Relaxed structures from a DFT study of ZnEt2 adsorbed on bare Co(0001)

They can include metastable forms and reference structures, such as a clean host or a free molecule. Learned potentials proposed many of the starting structures, and made any amorphous part.

A slab (C4Co112H10Zn, net moment 185.6 μB), relaxed in rev-vdW-DF2 with the first 56 atoms held:
127
Lattice="13.0856 0 0 -6.5428 11.3324 0 0 0 30.117" pbc="T T F"
Co 3.738 0.539 5.019
Co 10.282 0.539 5.019
Co -0.468 1.349 5.019
Co 6.076 1.349 5.019
Co 1.869 2.158 5.019
Co 8.413 2.158 5.019
Co 4.206 2.969 5.019
Co 10.749 2.969 5.019
Co 0 3.778 5.019
Co 6.542 3.778 5.019
Co 2.337 4.587 5.019
Co 8.879 4.587 5.019
Co -1.869 5.396 5.019
Co 4.673 5.396 5.019
Co 0.468 6.206 5.019
Co 7.01 6.206 5.019
Co -3.739 7.015 5.019
Co 2.804 7.015 5.019
Co -1.402 7.824 5.019
Co 5.141 7.824 5.019
Co 0.935 8.634 5.019
Co 7.477 8.634 5.019
Co -3.272 9.444 5.019
Co 3.272 9.444 5.019
Co -0.935 10.253 5.019
Co 5.608 10.253 5.019
Co -5.141 11.063 5.019
Co 1.402 11.063 5.019
Co 5.141 0.27 7.028
Co 11.683 0.27 7.028
Co 0.935 1.079 7.028
Co 7.477 1.079 7.028
Co 3.272 1.888 7.028
Co 9.814 1.888 7.028
Co -0.935 2.698 7.028
Co 5.608 2.698 7.028
Co 1.402 3.508 7.028
Co 7.945 3.508 7.028
Co 3.738 4.317 7.028
Co 10.282 4.317 7.028
Co -0.468 5.127 7.028
Co 6.076 5.127 7.028
Co 1.869 5.936 7.028
Co 8.413 5.936 7.028
Co -2.337 6.745 7.028
Co 4.206 6.745 7.028
Co 0 7.555 7.028
Co 6.542 7.555 7.028
Co -4.206 8.364 7.028
Co 2.337 8.364 7.028
Co -1.869 9.174 7.028
Co 4.673 9.174 7.028
Co 0.468 9.984 7.028
Co 7.01 9.984 7.028
Co -3.739 10.793 7.028
Co 2.804 10.793 7.028
Co 3.744 0.539 9.076
Co 10.289 0.536 9.069
Co 6.081 1.35 9.075
Co -0.465 1.358 9.08
Co 1.877 2.157 9.068
Co 8.417 2.159 9.065
Co 4.214 2.969 9.074
Co 10.758 2.974 9.095
Co 0.002 3.781 9.094
Co 6.552 3.779 9.075
Co 2.346 4.592 9.069
Co 8.894 4.588 9.076
Co -1.862 5.393 9.094
Co 4.683 5.398 9.075
Co 0.469 6.202 9.082
Co 7.02 6.205 9.075
Co -3.735 7.017 9.063
Co 2.811 7.016 9.076
Co -1.391 7.827 9.064
Co 5.149 7.824 9.076
Co 0.943 8.633 9.075
Co 7.48 8.636 9.068
Co -3.268 9.449 9.069
Co 3.279 9.442 9.075
Co -0.924 10.259 9.066
Co 5.616 10.255 9.074
Co -5.135 11.065 9.077
Co 1.409 11.061 9.075
Co 5.146 0.27 11.021
Co 11.685 0.261 11.013
Co 0.945 1.077 11.01
Co 7.477 1.08 11.016
Co 3.284 1.883 11.015
Co 9.794 1.863 11
Co 5.616 2.702 11.02
Co 1.444 3.503 10.994
Co 7.958 3.513 11.005
Co 3.754 4.322 11.016
Co 6.089 5.131 11.019
Co 1.876 5.939 11.012
Co 8.43 5.945 11.012
Co 4.213 6.745 11.02
Co -2.348 6.78 11.004
Co -0.005 7.57 11.018
Co 6.555 7.558 11.019
Co -4.21 8.373 11.016
Co 2.339 8.363 11.019
Co -1.859 9.192 11.003
Co 4.679 9.17 11.019
Co 0.469 9.988 11.02
Co 7.017 9.982 11.02
Co -3.73 10.783 11.032
Co 2.808 10.785 11.018
Co -0.938 2.686 11.065
Co 10.317 4.315 11.085
Co -0.47 5.145 11.069
C -1.412 4.027 12.695
H -0.884 3.037 12.904
H -0.596 4.787 12.927
Zn -2.829 8.21 13.098
H 9.864 3.377 13.761
C 10.619 4.174 13.812
H 10.096 5.14 13.759
H -1.974 4.113 14.799
H -0.735 6.673 14.811
H -0.288 8.385 14.857
C -2.446 8.031 15.028
C -0.987 7.642 15.271
H -3.144 7.285 15.438
H -2.689 9.001 15.489
H -0.768 7.554 16.349

A slab (C4Co112H10Zn, net moment 188 μB), relaxed in vdW-DF2 with the first 56 atoms held:
127
Lattice="13.4975 0 0 -6.7487 11.6892 0 0 0 31.065" pbc="T T F"
Co 3.856 0.556 5.177
Co 10.606 0.556 5.177
Co -0.483 1.392 5.177
Co 6.267 1.392 5.177
Co 1.928 2.226 5.177
Co 8.678 2.226 5.177
Co 4.339 3.062 5.177
Co 11.087 3.062 5.177
Co 0 3.897 5.177
Co 6.748 3.897 5.177
Co 2.411 4.731 5.177
Co 9.159 4.731 5.177
Co -1.928 5.566 5.177
Co 4.82 5.566 5.177
Co 0.482 6.402 5.177
Co 7.231 6.402 5.177
Co -3.856 7.236 5.177
Co 2.892 7.236 5.177
Co -1.447 8.071 5.177
Co 5.303 8.071 5.177
Co 0.964 8.906 5.177
Co 7.712 8.906 5.177
Co -3.375 9.741 5.177
Co 3.375 9.741 5.177
Co -0.964 10.576 5.177
Co 5.784 10.576 5.177
Co -5.303 11.411 5.177
Co 1.447 11.411 5.177
Co 5.303 0.279 7.249
Co 12.051 0.279 7.249
Co 0.964 1.113 7.249
Co 7.712 1.113 7.249
Co 3.375 1.948 7.249
Co 10.123 1.948 7.249
Co -0.964 2.783 7.249
Co 5.784 2.783 7.249
Co 1.447 3.618 7.249
Co 8.195 3.618 7.249
Co 3.856 4.453 7.249
Co 10.606 4.453 7.249
Co -0.483 5.288 7.249
Co 6.267 5.288 7.249
Co 1.928 6.123 7.249
Co 8.677 6.123 7.249
Co -2.411 6.957 7.249
Co 4.339 6.957 7.249
Co 0 7.793 7.249
Co 6.748 7.793 7.249
Co -4.339 8.628 7.249
Co 2.411 8.628 7.249
Co -1.928 9.462 7.249
Co 4.82 9.462 7.249
Co 0.483 10.298 7.249
Co 7.231 10.298 7.249
Co -3.856 11.133 7.249
Co 2.892 11.133 7.249
Co 8.68 2.228 9.347
Co 3.864 0.556 9.363
Co 10.616 0.555 9.353
Co -0.479 1.407 9.376
Co 6.271 1.39 9.362
Co 1.939 2.226 9.361
Co 4.348 3.062 9.364
Co 11.094 3.082 9.405
Co 0.007 3.889 9.369
Co 6.758 3.898 9.359
Co 2.421 4.733 9.36
Co 9.182 4.73 9.366
Co -1.935 5.553 9.379
Co 4.831 5.567 9.364
Co 0.494 6.405 9.352
Co 7.241 6.399 9.36
Co -3.849 7.238 9.357
Co 2.906 7.238 9.364
Co -1.435 8.071 9.355
Co 5.318 8.071 9.368
Co 0.975 8.908 9.363
Co 7.718 8.909 9.36
Co -3.366 9.746 9.359
Co 3.386 9.74 9.363
Co -0.958 10.573 9.366
Co 5.794 10.579 9.361
Co -5.298 11.414 9.361
Co 1.453 11.409 9.362
Co 10.096 1.918 11.333
Co 1.47 3.62 11.348
Co 8.207 3.631 11.341
Co -0.449 5.33 11.322
Co 5.303 0.277 11.365
Co 12.056 0.266 11.355
Co 0.971 1.114 11.358
Co 7.707 1.112 11.353
Co 3.384 1.948 11.362
Co -0.969 2.789 11.421
Co 5.792 2.787 11.362
Co 3.87 4.457 11.363
Co 6.287 5.294 11.36
Co 1.946 6.129 11.358
Co 8.697 6.112 11.367
Co -2.408 6.966 11.356
Co 4.353 6.959 11.364
Co 0.002 7.807 11.357
Co 6.768 7.79 11.372
Co -4.337 8.635 11.364
Co 2.42 8.628 11.364
Co -1.926 9.461 11.368
Co 4.832 9.459 11.363
Co 0.488 10.301 11.365
Co 7.242 10.296 11.36
Co -3.852 11.127 11.361
Co 2.896 11.124 11.357
Co 10.656 4.428 11.553
C -2.022 3.828 13.415
H -1.175 3.113 13.461
Zn -3.922 7.283 13.524
H -1.605 4.771 13.781
H 10.006 2.329 14.078
C 10.372 3.318 14.368
H 9.513 3.992 14.397
H 10.768 3.24 15.388
C -3.707 7.346 15.533
H -2.134 8.876 15.573
H -3.762 9.53 15.741
H -3.062 6.504 15.799
H 8.802 7.162 15.961
C -3.118 8.688 16.009
H -3 8.7 17.099

A slab (C4Co112H10Zn, net moment 185.7 μB), relaxed in rev-vdW-DF2 with the first 56 atoms held:
127
Lattice="13.0856 0 0 -6.5428 11.3324 0 0 0 30.117" pbc="T T F"
Co 3.738 0.539 5.019
Co 10.282 0.539 5.019
Co -0.468 1.349 5.019
Co 6.076 1.349 5.019
Co 1.869 2.158 5.019
Co 8.413 2.158 5.019
Co 4.206 2.969 5.019
Co 10.749 2.969 5.019
Co 0 3.778 5.019
Co 6.542 3.778 5.019
Co 2.337 4.587 5.019
Co 8.879 4.587 5.019
Co -1.869 5.396 5.019
Co 4.673 5.396 5.019
Co 0.468 6.206 5.019
Co 7.01 6.206 5.019
Co -3.739 7.015 5.019
Co 2.804 7.015 5.019
Co -1.402 7.824 5.019
Co 5.141 7.824 5.019
Co 0.935 8.634 5.019
Co 7.477 8.634 5.019
Co -3.272 9.444 5.019
Co 3.272 9.444 5.019
Co -0.935 10.253 5.019
Co 5.608 10.253 5.019
Co -5.141 11.063 5.019
Co 1.402 11.063 5.019
Co 5.141 0.27 7.028
Co 11.683 0.27 7.028
Co 0.935 1.079 7.028
Co 7.477 1.079 7.028
Co 3.272 1.888 7.028
Co 9.814 1.888 7.028
Co -0.935 2.698 7.028
Co 5.608 2.698 7.028
Co 1.402 3.508 7.028
Co 7.945 3.508 7.028
Co 3.738 4.317 7.028
Co 10.282 4.317 7.028
Co -0.468 5.127 7.028
Co 6.076 5.127 7.028
Co 1.869 5.936 7.028
Co 8.413 5.936 7.028
Co -2.337 6.745 7.028
Co 4.206 6.745 7.028
Co 0 7.555 7.028
Co 6.542 7.555 7.028
Co -4.206 8.364 7.028
Co 2.337 8.364 7.028
Co -1.869 9.174 7.028
Co 4.673 9.174 7.028
Co 0.468 9.984 7.028
Co 7.01 9.984 7.028
Co -3.739 10.793 7.028
Co 2.804 10.793 7.028
Co 3.743 0.543 9.062
Co 10.291 0.539 9.073
Co -0.46 1.353 9.072
Co 6.086 1.356 9.069
Co 1.876 2.161 9.074
Co 8.418 2.155 9.079
Co 4.213 2.97 9.074
Co 10.755 2.967 9.076
Co 0.006 3.78 9.076
Co 6.55 3.78 9.073
Co 2.342 4.589 9.075
Co 8.886 4.585 9.069
Co -1.865 5.396 9.072
Co 4.679 5.396 9.071
Co 0.473 6.209 9.078
Co 7.013 6.213 9.078
Co -3.739 7.029 9.092
Co 2.812 7.017 9.073
Co -1.392 7.823 9.063
Co 5.154 7.823 9.073
Co 0.944 8.633 9.067
Co 7.49 8.634 9.105
Co -3.278 9.433 9.09
Co 3.276 9.445 9.069
Co -0.929 10.254 9.067
Co 5.623 10.255 9.074
Co -5.138 11.06 9.082
Co 1.411 11.067 9.068
Co 5.15 0.28 11.003
Co 11.688 0.277 11.008
Co 0.942 1.091 11.011
Co 7.476 1.069 11.034
Co 3.281 1.898 11.017
Co 9.817 1.888 11.02
Co -0.927 2.699 11.019
Co 5.614 2.693 11.018
Co 1.41 3.514 11.021
Co 7.947 3.497 11.019
Co 3.745 4.322 11.018
Co 10.292 4.313 11.017
Co -0.459 5.127 11.02
Co 6.079 5.119 11.009
Co 1.872 5.94 11.021
Co 8.428 5.897 10.997
Co -2.316 6.741 10.994
Co 4.207 6.743 11.007
Co 0.004 7.566 11.027
Co 2.331 8.367 11.017
Co -1.845 9.181 11
Co 4.645 9.182 10.985
Co 0.482 9.985 11.013
Co -3.704 10.828 11.002
Co 2.8 10.799 11.017
Co 6.54 7.537 11.059
Co 7.015 10.005 11.061
Co -4.196 8.365 11.16
C 7.385 8.642 12.677
H -3.477 8.237 12.897
H 6.585 7.896 12.961
H 6.936 9.638 12.963
Zn -0.832 10.303 13.094
C -4.44 8.385 13.502
H 8.564 7.461 14.09
H -4.201 9.238 14.154
H 3.32 0.129 14.664
H 4.656 1.253 14.925
C -1.287 10.479 15.008
C 4.251 0.277 15.235
H -1.681 9.505 15.34
H -0.347 10.656 15.553
H 3.971 0.363 16.299

A slab (C4Co112H10Zn, net moment 188 μB), relaxed in vdW-DF2 with the first 56 atoms held:
127
Lattice="13.4975 0 0 -6.7487 11.6892 0 0 0 31.065" pbc="T T F"
Co 3.856 0.556 5.177
Co 10.606 0.556 5.177
Co -0.483 1.392 5.177
Co 6.267 1.392 5.177
Co 1.928 2.226 5.177
Co 8.678 2.226 5.177
Co 4.339 3.062 5.177
Co 11.087 3.062 5.177
Co 0 3.897 5.177
Co 6.748 3.897 5.177
Co 2.411 4.731 5.177
Co 9.159 4.731 5.177
Co -1.928 5.566 5.177
Co 4.82 5.566 5.177
Co 0.482 6.402 5.177
Co 7.231 6.402 5.177
Co -3.856 7.236 5.177
Co 2.892 7.236 5.177
Co -1.447 8.071 5.177
Co 5.303 8.071 5.177
Co 0.964 8.906 5.177
Co 7.712 8.906 5.177
Co -3.375 9.741 5.177
Co 3.375 9.741 5.177
Co -0.964 10.576 5.177
Co 5.784 10.576 5.177
Co -5.303 11.411 5.177
Co 1.447 11.411 5.177
Co 5.303 0.279 7.249
Co 12.051 0.279 7.249
Co 0.964 1.113 7.249
Co 7.712 1.113 7.249
Co 3.375 1.948 7.249
Co 10.123 1.948 7.249
Co -0.964 2.783 7.249
Co 5.784 2.783 7.249
Co 1.447 3.618 7.249
Co 8.195 3.618 7.249
Co 3.856 4.453 7.249
Co 10.606 4.453 7.249
Co -0.483 5.288 7.249
Co 6.267 5.288 7.249
Co 1.928 6.123 7.249
Co 8.677 6.123 7.249
Co -2.411 6.957 7.249
Co 4.339 6.957 7.249
Co 0 7.793 7.249
Co 6.748 7.793 7.249
Co -4.339 8.628 7.249
Co 2.411 8.628 7.249
Co -1.928 9.462 7.249
Co 4.82 9.462 7.249
Co 0.483 10.298 7.249
Co 7.231 10.298 7.249
Co -3.856 11.133 7.249
Co 2.892 11.133 7.249
Co 3.864 0.559 9.354
Co 10.613 0.556 9.361
Co -0.474 1.396 9.362
Co 6.277 1.396 9.361
Co 1.938 2.233 9.362
Co 8.684 2.223 9.366
Co 4.347 3.064 9.363
Co 11.095 3.06 9.364
Co 0.008 3.901 9.364
Co 6.758 3.897 9.361
Co 2.417 4.737 9.364
Co 9.169 4.728 9.354
Co -1.922 5.567 9.358
Co 4.827 5.567 9.362
Co 0.49 6.407 9.367
Co 7.235 6.407 9.368
Co 2.903 7.24 9.361
Co -3.853 7.254 9.375
Co -1.436 8.072 9.353
Co 5.325 8.07 9.374
Co 0.974 8.908 9.363
Co 7.733 8.901 9.396
Co -3.379 9.729 9.37
Co 3.385 9.741 9.36
Co -0.957 10.576 9.362
Co 5.797 10.578 9.361
Co -5.291 11.416 9.358
Co 1.454 11.41 9.363
Co 8.703 6.085 11.333
Co -2.404 6.967 11.341
Co 4.809 9.473 11.349
Co -3.829 11.15 11.347
Co 5.312 0.285 11.364
Co 12.056 0.287 11.357
Co 0.976 1.131 11.355
Co 7.716 1.107 11.371
Co 10.129 1.946 11.363
Co 3.386 1.953 11.361
Co -0.953 2.786 11.364
Co 5.792 2.776 11.361
Co 1.455 3.628 11.364
Co 8.199 3.609 11.362
Co 10.621 4.449 11.361
Co 3.864 4.456 11.361
Co -0.476 5.292 11.363
Co 6.271 5.278 11.353
Co 1.934 6.131 11.364
Co 4.347 6.961 11.356
Co 0.002 7.803 11.368
Co 6.767 7.783 11.411
Co 2.409 8.632 11.361
Co -1.94 9.456 11.354
Co 0.487 10.297 11.385
Co 7.238 10.34 11.353
Co 2.888 11.135 11.36
Co -4.368 8.628 11.514
C 8.051 8.618 13.359
H 7.099 8.06 13.459
Zn -0.938 10.576 13.525
H 7.805 9.65 13.637
H 9.22 6.965 14.221
C -4.452 8.03 14.39
H -3.484 8.534 14.362
H -3.529 11.033 15.254
H 4.162 0.826 15.384
H 8.638 8.15 15.402
C -1.371 10.691 15.498
C -2.666 11.488 15.749
H -1.448 9.664 15.862
H -0.511 11.158 15.983
H -2.895 11.538 16.82
